Relaxed structures: I4/mmm Ca4Bi2O(001) on I4/mmm Sr4As2O(001)

5 cells of Ca4Bi2O(001) on 5 of Sr4As2O(001), with [210] along [2-10]; the film is strained by +2.5% and +2.5% in the plane and −1.0% along its normal. The learned potential PET-MAD placed the film on the substrate, for up to three pairs of terminations. DFT then relaxed up to 6 Å on each side of the interface, with the rest of the substrate held and the rest of the film rigid, and the same atoms of each slab alone.

The interface (30 As, 30 Bi, 60 Ca, 30 O and 60 Sr atoms), relaxed in r2SCAN+rVV10:
210
Lattice="4.8388 9.6777 0 -9.6777 4.8388 0 0 0 60.48" pbc="T T F"
Sr 0.001 0.007 7.138
Sr -4.838 4.846 7.138
Sr 0.001 4.846 7.138
Sr -4.838 9.684 7.138
Sr 0.001 9.684 7.138
As -2.423 2.415 7.671
As -7.262 7.254 7.671
As -2.423 7.254 7.671
As 2.415 7.254 7.671
As -2.423 12.093 7.671
O -4.839 4.838 9.742
O 0 4.838 9.742
O -4.839 9.676 9.742
O 0 9.676 9.742
O 4.839 9.676 9.742
Sr -4.842 2.42 9.871
Sr -0.003 2.42 9.871
Sr -7.26 4.838 9.868
Sr -2.421 4.838 9.868
Sr 2.418 4.838 9.868
Sr -4.842 7.259 9.871
Sr -0.003 7.259 9.871
Sr -2.421 9.677 9.868
Sr 2.418 9.677 9.868
Sr -4.841 12.098 9.871
As -2.419 2.419 12.127
As -7.258 7.258 12.127
As -2.419 7.258 12.127
As 2.419 7.258 12.127
As -2.419 12.097 12.127
Sr 0 0 12.737
Sr -4.839 4.839 12.737
Sr 0 4.839 12.737
Sr -4.839 9.678 12.737
Sr 0 9.678 12.737
Sr -2.419 2.419 15.239
Sr -7.258 7.258 15.239
Sr -2.419 7.258 15.239
Sr 2.419 7.258 15.239
Sr -2.419 12.097 15.239
As 0 0 15.849
As -4.839 4.839 15.849
As 0 4.839 15.849
As -4.839 9.678 15.849
As 0 9.678 15.849
Sr -4.839 2.419 18.063
O -2.419 2.419 18.063
Sr 0 2.419 18.063
Sr -7.258 4.839 18.063
Sr -2.419 4.839 18.063
Sr 2.419 4.839 18.063
O -7.258 7.258 18.063
Sr -4.839 7.258 18.063
O -2.419 7.258 18.063
Sr 0 7.258 18.063
O 2.419 7.258 18.063
Sr -2.419 9.678 18.063
Sr 2.419 9.678 18.063
Sr -4.839 12.097 18.063
O -2.419 12.097 18.063
As 0 0 20.278
As -4.839 4.839 20.278
As 0 4.839 20.278
As -4.839 9.678 20.278
As 0 9.678 20.278
Sr -2.419 2.419 20.888
Sr -7.258 7.258 20.888
Sr -2.419 7.258 20.888
Sr 2.419 7.258 20.888
Sr -2.419 12.097 20.888
Sr 0 0 23.39
Sr -4.839 4.839 23.39
Sr 0 4.839 23.39
Sr -4.839 9.678 23.39
Sr 0 9.678 23.39
As -2.419 2.419 24
As -7.258 7.258 24
As -2.419 7.258 24
As 2.419 7.258 24
As -2.419 12.097 24
Sr -7.245 4.842 26.211
Sr -2.396 4.822 26.207
Sr -4.864 7.246 26.217
Sr 0.025 7.295 26.171
O -4.852 9.647 26.191
Sr -7.258 9.672 26.219
Sr -2.458 9.714 26.187
Sr -4.824 12.094 26.236
Sr -0.013 12.08 26.199
O 0.005 0.019 26.25
Sr 0.001 2.429 26.344
O -4.786 4.832 26.341
Sr 2.423 9.646 26.344
O -0.033 9.668 26.311
O -0.009 4.891 26.453
As -2.411 12.152 28.32
As -7.262 7.22 28.435
As -2.505 2.312 28.508
As 2.572 7.205 28.454
As -2.441 7.321 28.521
Sr -4.672 4.756 28.935
Sr -9.497 4.797 28.986
Sr 0.072 5.229 29.001
Sr -4.982 9.511 29.012
Sr -0.34 9.728 29
Ca -2.894 1.552 31.309
Ca -2.438 7.655 31.573
Ca -5.507 11.728 32.073
Ca -6.429 4.904 32.201
Bi 0.853 7.234 32.203
Bi -1.904 11.123 32.186
Ca 0.606 3.789 32.271
Bi -2.918 4.509 32.272
Bi -5.764 8.284 32.29
Bi -0.011 0.535 32.354
O -6.33 4.879 34.517
Ca -0.498 9.239 34.53
O -5.372 11.686 34.486
Ca -4.837 2.872 34.567
O 0.489 3.877 34.567
Ca 2.425 5.396 34.633
Ca -1.003 5.914 34.616
Ca -4.32 6.365 34.619
Ca 2.803 8.809 34.587
Ca -3.819 9.683 34.55
Ca -3.424 13.046 34.61
Ca -1.518 2.456 34.673
Ca -7.731 6.804 34.703
O -2.434 7.781 34.83
O 1.45 10.702 34.864
Bi -0.016 0.528 36.887
Bi -2.919 4.399 36.887
Bi 0.952 7.302 36.887
Bi -5.822 8.27 36.887
Bi -1.951 11.173 36.887
Ca 0.466 3.912 37.234
Ca -6.308 4.88 37.234
Ca -2.437 7.783 37.234
Ca 1.434 10.687 37.234
Ca -5.34 11.654 37.234
Ca -0.019 0.527 40.116
Ca -2.922 4.399 40.116
Ca 0.949 7.302 40.116
Ca -5.826 8.27 40.116
Ca -1.955 11.173 40.116
Bi 0.465 3.915 40.463
Bi -6.309 4.883 40.463
Bi -2.438 7.786 40.463
Bi 1.433 10.69 40.463
Bi -5.341 11.657 40.463
O -0.018 0.528 42.748
Ca -1.469 2.463 42.747
Ca -4.856 2.946 42.75
O -2.921 4.399 42.748
Ca 2.402 5.366 42.747
Ca -0.985 5.849 42.75
Ca -4.372 6.334 42.747
Ca -7.76 6.817 42.75
O 0.95 7.302 42.748
O -5.824 8.27 42.748
Ca 2.886 8.753 42.75
Ca -0.501 9.237 42.747
Ca -3.889 9.72 42.75
O -1.953 11.174 42.748
Ca -3.404 13.108 42.747
Bi 0.468 3.915 45.034
Bi -6.306 4.883 45.034
Bi -2.435 7.786 45.034
Bi 1.436 10.689 45.034
Bi -5.338 11.657 45.034
Ca -0.018 0.525 45.381
Ca -2.921 4.396 45.381
Ca 0.95 7.299 45.381
Ca -5.824 8.267 45.381
Ca -1.953 11.171 45.381
Ca 0.465 3.915 48.263
Ca -6.31 4.882 48.263
Ca -2.438 7.786 48.263
Ca 1.433 10.689 48.263
Ca -5.342 11.657 48.263
Bi -0.018 0.528 48.61
Bi -2.922 4.399 48.61
Bi 0.949 7.302 48.61
Bi -5.825 8.27 48.61
Bi -1.954 11.173 48.61
Ca -1.471 2.461 50.895
Ca -4.858 2.945 50.894
O 0.465 3.913 50.95
O -6.309 4.881 50.95
Ca 2.4 5.365 50.895
Ca -0.987 5.848 50.894
Ca -4.374 6.332 50.895
Ca -7.761 6.816 50.894
O -2.438 7.784 50.95
Ca 2.885 8.752 50.894
Ca -0.503 9.236 50.895
Ca -3.89 9.719 50.894
O 1.433 10.688 50.95
O -5.341 11.655 50.95
Ca -3.406 13.107 50.895
Bi -0.019 0.526 53.244
Bi -2.922 4.397 53.244
Bi 0.949 7.301 53.244
Bi -5.826 8.268 53.244
Bi -1.955 11.172 53.244
Ca 0.467 3.911 53.366
Ca -6.307 4.879 53.366
Ca -2.436 7.782 53.366
Ca 1.435 10.686 53.366
Ca -5.339 11.653 53.366

The strained slab of I4/mmm Ca4Bi2O(001) alone (30 Bi, 60 Ca and 15 O atoms), relaxed in r2SCAN+rVV10:
105
Lattice="4.8388 9.6777 0 -9.6777 4.8388 0 0 0 34.56" pbc="T T F"
Ca 0.471 3.92 6.652
Ca -6.302 4.888 6.652
Ca -2.432 7.791 6.652
Ca 1.44 10.695 6.652
Ca -5.335 11.663 6.652
Bi -0.013 0.533 6.807
Bi -2.916 4.404 6.807
Bi 0.955 7.308 6.807
Bi -5.82 8.275 6.807
Bi -1.948 11.179 6.807
Ca -1.465 2.469 9.128
Ca -4.851 2.954 9.127
O 0.471 3.921 9.082
O -6.303 4.888 9.082
Ca 2.406 5.373 9.127
Ca -0.981 5.856 9.127
Ca -4.369 6.34 9.128
Ca -7.755 6.825 9.127
O -2.432 7.792 9.082
Ca 2.891 8.76 9.128
Ca -0.497 9.243 9.127
Ca -3.884 9.728 9.127
O 1.44 10.695 9.083
O -5.336 11.663 9.081
Ca -3.4 13.115 9.127
Bi -0.012 0.535 11.422
Bi -2.916 4.406 11.422
Bi 0.955 7.309 11.422
Bi -5.819 8.277 11.422
Bi -1.948 11.181 11.422
Ca 0.47 3.92 11.769
Ca -6.305 4.887 11.769
Ca -2.434 7.791 11.769
Ca 1.438 10.694 11.769
Ca -5.337 11.662 11.769
Ca -0.016 0.535 14.651
Ca -2.919 4.406 14.651
Ca 0.952 7.309 14.651
Ca -5.822 8.277 14.651
Ca -1.951 11.18 14.651
Bi 0.469 3.923 14.998
Bi -6.306 4.89 14.998
Bi -2.435 7.794 14.998
Bi 1.437 10.697 14.998
Bi -5.338 11.665 14.998
O -0.015 0.535 17.284
Ca -1.466 2.47 17.282
Ca -4.853 2.953 17.285
O -2.918 4.407 17.284
Ca 2.405 5.374 17.282
Ca -0.982 5.857 17.285
Ca -4.369 6.341 17.282
Ca -7.756 6.824 17.285
O 0.953 7.31 17.284
O -5.821 8.277 17.284
Ca 2.889 8.76 17.285
Ca -0.498 9.245 17.282
Ca -3.885 9.728 17.285
O -1.95 11.181 17.284
Ca -3.401 13.116 17.282
Bi 0.471 3.922 19.569
Bi -6.303 4.89 19.569
Bi -2.432 7.793 19.569
Bi 1.439 10.697 19.569
Bi -5.335 11.665 19.569
Ca -0.014 0.532 19.916
Ca -2.918 4.404 19.916
Ca 0.954 7.307 19.916
Ca -5.821 8.275 19.916
Ca -1.95 11.178 19.916
Ca 0.468 3.922 22.798
Ca -6.306 4.89 22.798
Ca -2.435 7.793 22.798
Ca 1.436 10.696 22.798
Ca -5.338 11.664 22.798
Bi -0.015 0.535 23.145
Bi -2.918 4.406 23.145
Bi 0.953 7.31 23.145
Bi -5.822 8.277 23.145
Bi -1.951 11.181 23.145
Ca -1.467 2.469 25.43
Ca -4.854 2.952 25.429
Ca 2.404 5.372 25.43
Ca -0.983 5.856 25.429
Ca -4.371 6.34 25.43
Ca -7.758 6.824 25.429
Ca 2.888 8.759 25.429
Ca -0.5 9.243 25.43
Ca -3.887 9.727 25.429
Ca -3.403 13.114 25.43
O 0.468 3.921 25.485
O -6.306 4.888 25.485
O -2.435 7.792 25.485
O 1.436 10.695 25.485
O -5.338 11.663 25.485
Bi -0.016 0.534 27.779
Bi -2.919 4.405 27.779
Bi 0.952 7.308 27.779
Bi -5.822 8.276 27.779
Bi -1.951 11.179 27.779
Ca 0.471 3.919 27.901
Ca -6.304 4.886 27.901
Ca -2.433 7.79 27.901
Ca 1.438 10.693 27.901
Ca -5.336 11.661 27.901
